Relaxed structures: Mg2LaZnP3

In Mg2LaZnP3, every P atom was replaced by As or Sb. Each began in the structure of Mg2LaZnP3, and the atoms and the lattice relaxed within its symmetry.

Mg2LaZnP3 (P63/mmc), relaxed in PBEsol (VASP):
{"group": "P6_3/mmc", "cell": {"a": 4.105, "c": 21.314}, "sites": [["La", "2a", 0, 0, 0], ["Mg", "4f", "1/3", "2/3", 0.632], ["P", "2d", "1/3", "2/3", 0.75], ["P", "4f", "1/3", "2/3", 0.0821], ["Zn", "2c", "1/3", "2/3", 0.25]]}

Mg2LaZnAs3 (P63/mmc), relaxed in PBEsol (VASP):
{"group": "P6_3/mmc", "cell": {"a": 4.24, "c": 21.811}, "sites": [["As", "2d", "1/3", "2/3", 0.75], ["As", "4f", "1/3", "2/3", 0.0815], ["La", "2a", 0, 0, 0], ["Mg", "4f", "1/3", "2/3", 0.631], ["Zn", "2c", "1/3", "2/3", 0.25]]}

Mg2LaZnAs3 (P63/mmc), relaxed in r2SCAN (VASP):
{"group": "P6_3/mmc", "cell": {"a": 4.255, "c": 22.008}, "sites": [["As", "2d", "1/3", "2/3", 0.75], ["As", "4f", "1/3", "2/3", 0.083], ["La", "2a", 0, 0, 0], ["Mg", "4f", "1/3", "2/3", 0.6319], ["Zn", "2c", "1/3", "2/3", 0.25]]}

Mg2LaZnSb3 (P63/mmc), relaxed in PBEsol (VASP):
{"group": "P6_3/mmc", "cell": {"a": 4.551, "c": 23.049}, "sites": [["La", "2a", 0, 0, 0], ["Mg", "4f", "1/3", "2/3", 0.6286], ["Sb", "2d", "1/3", "2/3", 0.75], ["Sb", "4f", "1/3", "2/3", 0.0808], ["Zn", "2c", "1/3", "2/3", 0.25]]}

Mg2LaZnSb3 (P63/mmc), relaxed in r2SCAN (VASP):
{"group": "P6_3/mmc", "cell": {"a": 4.572, "c": 23.407}, "sites": [["La", "2a", 0, 0, 0], ["Mg", "4f", "1/3", "2/3", 0.6298], ["Sb", "2d", "1/3", "2/3", 0.75], ["Sb", "4f", "1/3", "2/3", 0.0823], ["Zn", "2c", "1/3", "2/3", 0.25]]}

Mg2LaZnAs3 (P63/mmc), held on the lattice of Mg2LaZnP3, relaxed in HSE06 (VASP):
{"group": "P6_3/mmc", "cell": {"a": 4.135, "c": 21.421}, "sites": [["As", "2d", "1/3", "2/3", 0.75], ["As", "4f", "1/3", "2/3", 0.0839], ["La", "2a", 0, 0, 0], ["Mg", "4f", "1/3", "2/3", 0.6323], ["Zn", "2c", "1/3", "2/3", 0.25]]}

Mg2LaZnAs3 (P63/mmc), held on the lattice of Mg2LaZnP3, relaxed in PBEsol (VASP):
{"group": "P6_3/mmc", "cell": {"a": 4.105, "c": 21.314}, "sites": [["As", "2d", "1/3", "2/3", 0.75], ["As", "4f", "1/3", "2/3", 0.083], ["La", "2a", 0, 0, 0], ["Mg", "4f", "1/3", "2/3", 0.6321], ["Zn", "2c", "1/3", "2/3", 0.25]]}

Mg2LaZnAs3 (P63/mmc), held on the lattice of Mg2LaZnP3, relaxed in r2SCAN (VASP):
{"group": "P6_3/mmc", "cell": {"a": 4.127, "c": 21.508}, "sites": [["As", "2d", "1/3", "2/3", 0.75], ["As", "4f", "1/3", "2/3", 0.0843], ["La", "2a", 0, 0, 0], ["Mg", "4f", "1/3", "2/3", 0.6328], ["Zn", "2c", "1/3", "2/3", 0.25]]}
